Relaxed structures from a DFT study of N on C's site in C (Fd-3m)

They can include metastable forms, forms that only their symmetry keeps from distorting, and reference structures, such as a clean host or a free molecule. Many lattices were held, and may come from another functional. Learned potentials proposed many of the starting structures, and made any amorphous part.

A supercell with the defect (95 C and 1 N atoms, net moment 1 μB), relaxed in r2SCAN:
96
Lattice="-7.1196 3.5598 3.5598 -7.1196 -5.3397 1.7799 0 1.7799 8.8994" pbc="T T T"
C -4.007 -2.228 1.331
C -2.225 -0.446 1.339
C -6.68 -4.898 2.222
C -4.906 -3.124 2.21
C -3.121 -1.339 2.226
C -4.898 0.437 2.231
C -1.342 0.44 2.227
C -7.572 -4.01 3.11
C -5.808 -2.234 3.089
C -3.999 -0.464 3.125
C -7.552 -0.445 3.125
C -5.779 1.33 3.118
C -2.226 1.331 3.117
C -10.238 -3.117 4.003
C -6.692 -3.124 3.996
C -4.918 -1.38 3.984
C -8.457 -1.335 4.005
C -6.664 0.434 4.013
C -3.115 0.437 4.017
C -8.453 2.224 4.011
C -4.896 2.218 4.004
C -11.124 -2.232 4.887
C -7.568 -2.228 4.891
C -5.768 -0.464 4.902
C -9.346 -0.448 4.893
C -2.203 -0.425 4.919
C -7.563 1.329 4.902
C -4.001 1.331 4.896
C -5.789 3.105 4.891
C -8.456 -3.115 5.785
C -10.241 -1.348 5.773
C -6.676 -1.337 5.783
C -8.465 0.441 5.792
C -4.882 0.437 5.789
C -1.311 0.47 5.788
C -6.679 2.217 5.788
C -3.115 2.225 5.786
C -2.968 -1.185 5.932
C -11.133 -0.471 6.648
C -7.551 -3.994 6.674
C -9.346 -2.226 6.671
C -5.768 -2.217 6.656
C -7.566 -0.445 6.674
C -3.975 -0.422 6.695
C -9.364 1.336 6.686
C -5.781 1.329 6.674
C -2.216 1.347 6.68
C -7.574 3.105 6.677
C -10.284 0.421 7.542
C -6.663 -3.106 7.554
C -12.026 -1.351 7.556
C -8.465 -1.328 7.561
C -4.883 -1.331 7.556
C -6.677 0.445 7.565
C -3.112 0.47 7.59
C -8.467 2.222 7.576
C -4.896 2.224 7.566
C -6.688 3.993 7.563
N -11.256 1.199 8.322
C -7.562 -2.217 8.448
C -12.929 -0.471 8.445
C -5.781 -0.445 8.448
C -11.126 -2.229 8.451
C -9.364 -0.434 8.455
C -7.566 1.335 8.454
C -4 1.347 8.466
C -5.785 3.114 8.451
C -8.452 -3.108 9.344
C -10.24 -1.335 9.341
C -6.679 -1.332 9.337
C -12.038 0.422 9.301
C -4.896 0.446 9.344
C -8.467 0.456 9.342
C -6.674 2.226 9.346
C -3.117 2.231 9.351
C -9.344 -2.221 10.233
C -5.789 -2.228 10.224
C -11.12 -0.435 10.215
C -7.573 -0.442 10.225
C -5.785 1.332 10.233
C -7.551 3.121 10.24
C -4.001 3.116 10.235
C -9.323 1.361 10.253
C -12.017 -1.33 11.117
C -8.461 -1.333 11.12
C -6.687 0.443 11.114
C -10.235 0.457 11.116
C -8.431 2.228 11.149
C -6.669 4.006 11.126
C -12.899 -0.441 12.009
C -9.346 -0.442 12.009
C -11.12 1.337 12.009
C -9.336 3.121 12.025
C -7.562 4.895 12.014
C -12.015 0.444 12.898
C -10.235 2.226 12.904

A supercell with the defect (95 C and 1 N atoms, net moment 1 μB), relaxed in HSE06:
96
Lattice="-7.1196 3.5598 3.5598 -7.1196 -5.3397 1.7799 0 1.7799 8.8994" pbc="T T T"
C -4.007 -2.228 1.331
C -2.225 -0.446 1.339
C -6.679 -4.898 2.222
C -4.906 -3.124 2.21
C -3.12 -1.339 2.226
C -4.897 0.437 2.231
C -1.342 0.44 2.227
C -7.573 -4.01 3.11
C -5.809 -2.235 3.089
C -4 -0.464 3.126
C -7.552 -0.445 3.125
C -5.779 1.33 3.118
C -2.226 1.331 3.117
C -10.237 -3.117 4.003
C -6.692 -3.124 3.996
C -4.917 -1.382 3.985
C -8.456 -1.335 4.005
C -6.664 0.434 4.013
C -3.114 0.437 4.017
C -8.452 2.224 4.011
C -4.895 2.218 4.004
C -11.125 -2.232 4.887
C -7.568 -2.228 4.891
C -5.768 -0.464 4.902
C -9.346 -0.448 4.893
C -2.202 -0.423 4.918
C -7.563 1.328 4.902
C -4.001 1.331 4.897
C -5.789 3.105 4.89
C -8.456 -3.115 5.785
C -10.24 -1.348 5.772
C -6.676 -1.337 5.783
C -8.465 0.441 5.792
C -4.882 0.437 5.789
C -1.31 0.471 5.788
C -6.679 2.217 5.788
C -3.115 2.225 5.786
C -2.966 -1.183 5.933
C -11.134 -0.471 6.648
C -7.551 -3.993 6.674
C -9.346 -2.226 6.671
C -5.768 -2.217 6.656
C -7.566 -0.445 6.675
C -3.976 -0.421 6.697
C -9.364 1.336 6.686
C -5.781 1.33 6.674
C -2.216 1.346 6.68
C -7.574 3.105 6.677
C -10.286 0.422 7.543
C -6.663 -3.106 7.554
C -12.026 -1.351 7.556
C -8.465 -1.328 7.561
C -4.882 -1.33 7.556
C -6.677 0.445 7.565
C -3.112 0.471 7.59
C -8.467 2.222 7.576
C -4.896 2.224 7.566
C -6.688 3.994 7.563
N -11.259 1.196 8.319
C -7.562 -2.217 8.448
C -12.929 -0.472 8.444
C -5.781 -0.445 8.449
C -11.127 -2.229 8.451
C -9.364 -0.433 8.455
C -7.566 1.336 8.455
C -4.001 1.348 8.467
C -5.785 3.114 8.451
C -8.452 -3.108 9.344
C -10.24 -1.335 9.341
C -6.678 -1.332 9.337
C -12.037 0.423 9.298
C -4.896 0.446 9.344
C -8.467 0.456 9.343
C -6.674 2.226 9.346
C -3.117 2.231 9.351
C -9.344 -2.221 10.233
C -5.789 -2.229 10.224
C -11.12 -0.434 10.215
C -7.573 -0.442 10.225
C -5.785 1.332 10.233
C -7.551 3.121 10.24
C -4.002 3.116 10.235
C -9.322 1.36 10.254
C -12.017 -1.33 11.117
C -8.461 -1.333 11.12
C -6.687 0.443 11.114
C -10.235 0.457 11.116
C -8.431 2.228 11.149
C -6.669 4.006 11.126
C -12.899 -0.441 12.009
C -9.346 -0.442 12.009
C -11.121 1.337 12.009
C -9.336 3.121 12.025
C -7.562 4.894 12.014
C -12.015 0.444 12.898
C -10.234 2.226 12.904

A supercell with the defect (95 C and 1 N atoms, net moment 1 μB), relaxed in PBEsol:
96
Lattice="-7.1196 3.5598 3.5598 -7.1196 -5.3397 1.7799 0 1.7799 8.8994" pbc="T T T"
C -4.007 -2.228 1.331
C -2.225 -0.446 1.338
C -6.679 -4.898 2.222
C -4.906 -3.124 2.21
C -3.12 -1.339 2.226
C -4.898 0.437 2.231
C -1.341 0.44 2.227
C -7.572 -4.01 3.11
C -5.807 -2.235 3.09
C -3.999 -0.463 3.125
C -7.552 -0.445 3.125
C -5.78 1.33 3.118
C -2.226 1.331 3.117
C -10.237 -3.117 4.003
C -6.692 -3.124 3.997
C -4.916 -1.379 3.985
C -8.457 -1.335 4.005
C -6.664 0.434 4.013
C -3.115 0.438 4.016
C -8.453 2.224 4.011
C -4.895 2.218 4.004
C -11.124 -2.232 4.888
C -7.568 -2.228 4.891
C -5.768 -0.463 4.903
C -9.346 -0.447 4.893
C -2.204 -0.426 4.917
C -7.563 1.329 4.902
C -4.001 1.331 4.896
C -5.789 3.105 4.89
C -8.456 -3.115 5.785
C -10.24 -1.347 5.773
C -6.677 -1.337 5.783
C -8.465 0.441 5.792
C -4.883 0.437 5.789
C -1.312 0.469 5.788
C -6.679 2.217 5.788
C -3.115 2.225 5.786
C -2.974 -1.191 5.925
C -11.134 -0.47 6.649
C -7.551 -3.993 6.674
C -9.346 -2.226 6.672
C -5.768 -2.216 6.657
C -7.566 -0.445 6.675
C -3.977 -0.424 6.694
C -9.363 1.336 6.686
C -5.781 1.33 6.674
C -2.216 1.346 6.679
C -7.573 3.105 6.677
C -10.283 0.422 7.544
C -6.663 -3.106 7.555
C -12.025 -1.35 7.556
C -8.465 -1.328 7.561
C -4.884 -1.33 7.557
C -6.677 0.445 7.565
C -3.112 0.469 7.589
C -8.467 2.222 7.575
C -4.896 2.224 7.566
C -6.688 3.994 7.563
N -11.253 1.202 8.325
C -7.562 -2.217 8.448
C -12.928 -0.47 8.445
C -5.781 -0.445 8.449
C -11.126 -2.229 8.451
C -9.363 -0.434 8.456
C -7.566 1.335 8.454
C -4.001 1.347 8.466
C -5.785 3.114 8.452
C -8.452 -3.109 9.344
C -10.24 -1.335 9.341
C -6.678 -1.332 9.338
C -12.037 0.423 9.302
C -4.896 0.446 9.344
C -8.467 0.455 9.343
C -6.674 2.226 9.346
C -3.117 2.231 9.351
C -9.344 -2.221 10.233
C -5.789 -2.229 10.224
C -11.119 -0.435 10.217
C -7.573 -0.442 10.225
C -5.785 1.332 10.233
C -7.552 3.12 10.239
C -4.002 3.116 10.235
C -9.324 1.359 10.251
C -12.017 -1.33 11.117
C -8.461 -1.333 11.12
C -6.687 0.443 11.115
C -10.235 0.456 11.117
C -8.433 2.228 11.147
C -6.67 4.006 11.126
C -12.899 -0.441 12.009
C -9.346 -0.442 12.009
C -11.12 1.337 12.009
C -9.336 3.12 12.024
C -7.562 4.894 12.013
C -12.015 0.444 12.898
C -10.235 2.226 12.904

A supercell with the defect (95 C and 1 N atoms, net moment 1 μB), relaxed in RPBE:
96
Lattice="-7.1196 3.5598 3.5598 -7.1196 -5.3397 1.7799 0 1.7799 8.8994" pbc="T T T"
C -4.007 -2.228 1.331
C -2.225 -0.446 1.338
C -6.679 -4.898 2.222
C -4.906 -3.124 2.21
C -3.12 -1.339 2.226
C -4.898 0.437 2.231
C -1.342 0.44 2.227
C -7.572 -4.01 3.11
C -5.807 -2.235 3.09
C -4 -0.463 3.125
C -7.552 -0.445 3.125
C -5.78 1.33 3.118
C -2.226 1.331 3.117
C -10.237 -3.117 4.003
C -6.691 -3.124 3.997
C -4.917 -1.378 3.984
C -8.457 -1.335 4.004
C -6.665 0.435 4.013
C -3.115 0.437 4.016
C -8.453 2.224 4.011
C -4.895 2.218 4.004
C -11.124 -2.232 4.888
C -7.568 -2.228 4.891
C -5.768 -0.463 4.902
C -9.346 -0.448 4.893
C -2.204 -0.426 4.917
C -7.563 1.329 4.902
C -4.001 1.331 4.896
C -5.789 3.105 4.89
C -8.456 -3.115 5.785
C -10.24 -1.347 5.773
C -6.677 -1.337 5.783
C -8.465 0.441 5.792
C -4.883 0.437 5.789
C -1.312 0.469 5.788
C -6.679 2.217 5.788
C -3.115 2.225 5.786
C -2.972 -1.189 5.927
C -11.134 -0.47 6.649
C -7.551 -3.993 6.674
C -9.346 -2.226 6.672
C -5.769 -2.217 6.658
C -7.566 -0.445 6.674
C -3.977 -0.423 6.694
C -9.363 1.336 6.686
C -5.781 1.33 6.674
C -2.216 1.346 6.679
C -7.574 3.105 6.677
C -10.282 0.421 7.543
C -6.664 -3.106 7.555
C -12.025 -1.35 7.556
C -8.465 -1.328 7.561
C -4.884 -1.331 7.556
C -6.677 0.445 7.565
C -3.112 0.469 7.589
C -8.467 2.222 7.575
C -4.896 2.224 7.566
C -6.688 3.994 7.563
N -11.251 1.204 8.327
C -7.562 -2.217 8.448
C -12.928 -0.47 8.445
C -5.781 -0.445 8.449
C -11.126 -2.229 8.451
C -9.363 -0.434 8.455
C -7.566 1.335 8.454
C -4.001 1.347 8.466
C -5.785 3.114 8.451
C -8.452 -3.109 9.344
C -10.24 -1.335 9.341
C -6.678 -1.332 9.338
C -12.038 0.422 9.303
C -4.896 0.446 9.344
C -8.467 0.456 9.342
C -6.674 2.226 9.346
C -3.117 2.231 9.351
C -9.344 -2.221 10.233
C -5.789 -2.229 10.224
C -11.12 -0.435 10.217
C -7.573 -0.442 10.225
C -5.785 1.332 10.233
C -7.552 3.121 10.239
C -4.002 3.116 10.235
C -9.324 1.359 10.252
C -12.017 -1.33 11.117
C -8.461 -1.333 11.12
C -6.687 0.443 11.115
C -10.235 0.456 11.117
C -8.433 2.228 11.148
C -6.669 4.006 11.126
C -12.899 -0.441 12.009
C -9.346 -0.442 12.009
C -11.121 1.337 12.009
C -9.336 3.12 12.024
C -7.562 4.894 12.014
C -12.015 0.444 12.898
C -10.235 2.226 12.904
